Relaxed structures: R-3m RbPrSe2(0001) on P-3m1 CaI2(0001)

2 cells of RbPrSe2(0001) on 2 of CaI2(0001), with [11-20] along [11-20]; the film is strained by +2.2% and +2.2% in the plane and −1.8% along its normal. The learned potential PET-MAD placed the film on the substrate, for up to three pairs of terminations. DFT then relaxed up to 6 Å on each side of the interface, with the rest of the substrate held and the rest of the film rigid, and the same atoms of each slab alone.

The interface (6 Ca, 12 I, 6 Pr, 6 Rb and 12 Se atoms), relaxed in r2SCAN+rVV10:
42
Lattice="4.4726 0 0 0 7.7468 0 0 0 56" pbc="T T F"
I 2.234 1.289 6.533
I 4.471 5.162 6.533
Ca 2.233 3.868 8.299
Ca 4.469 7.742 8.299
I 4.472 2.583 10.077
I 2.236 6.456 10.077
I 2.236 1.291 13.541
I 0 5.165 13.541
Ca 0 0 15.32
Ca 2.236 3.873 15.32
I 0 2.582 17.099
I 2.236 6.456 17.099
I 2.239 1.292 20.491
I 0.003 5.175 20.462
Ca 2.239 3.896 22.221
Ca 0.003 7.735 22.261
I 0.003 2.61 23.997
I 2.24 6.438 24.027
Rb 2.237 1.314 26.815
Se 0 0.001 28.741
Se 2.236 3.863 28.773
Pr 2.236 6.42 30.305
Pr 0 2.606 30.36
Se 2.236 1.266 31.911
Se 0 5.181 31.912
Rb 2.236 3.869 34.216
Rb 0 7.742 34.216
Se 4.471 2.575 36.529
Se 2.235 6.449 36.529
Pr 2.237 1.286 38.105
Pr 0.001 5.16 38.105
Se 2.238 3.869 39.684
Se 0.002 7.742 39.684
Rb 0 2.578 41.994
Rb 2.236 6.451 41.994
Se 2.235 1.284 44.307
Se 4.471 5.158 44.307
Pr 2.234 3.895 45.925
Pr 4.471 7.714 45.88
Se 0 2.569 47.513
Se 2.239 6.456 47.47
Rb 2.239 1.254 49.497

The strained slab of R-3m RbPrSe2(0001) alone (6 Pr, 6 Rb and 12 Se atoms), relaxed in r2SCAN+rVV10:
24
Lattice="4.4726 0 0 0 7.7468 0 0 0 35.84" pbc="T T F"
Rb 2.235 1.323 6.582
Se 4.471 0.015 8.529
Se 2.235 3.854 8.581
Pr 2.235 6.421 10.1
Pr 0 2.605 10.167
Se 2.235 1.261 11.714
Se 4.472 5.188 11.707
Rb 2.237 3.869 14.024
Rb 0.001 7.743 14.024
Se 0 2.576 16.336
Se 2.236 6.449 16.336
Pr 2.238 1.287 17.913
Pr 0.002 5.16 17.913
Se 2.239 3.869 19.491
Se 0.003 7.742 19.491
Rb 0.001 2.578 21.802
Rb 2.237 6.451 21.802
Se 2.236 1.285 24.114
Se 0 5.158 24.114
Pr 2.235 3.896 25.732
Pr 0 7.715 25.688
Se 0.001 2.569 27.321
Se 2.24 6.457 27.277
Rb 2.24 1.255 29.304
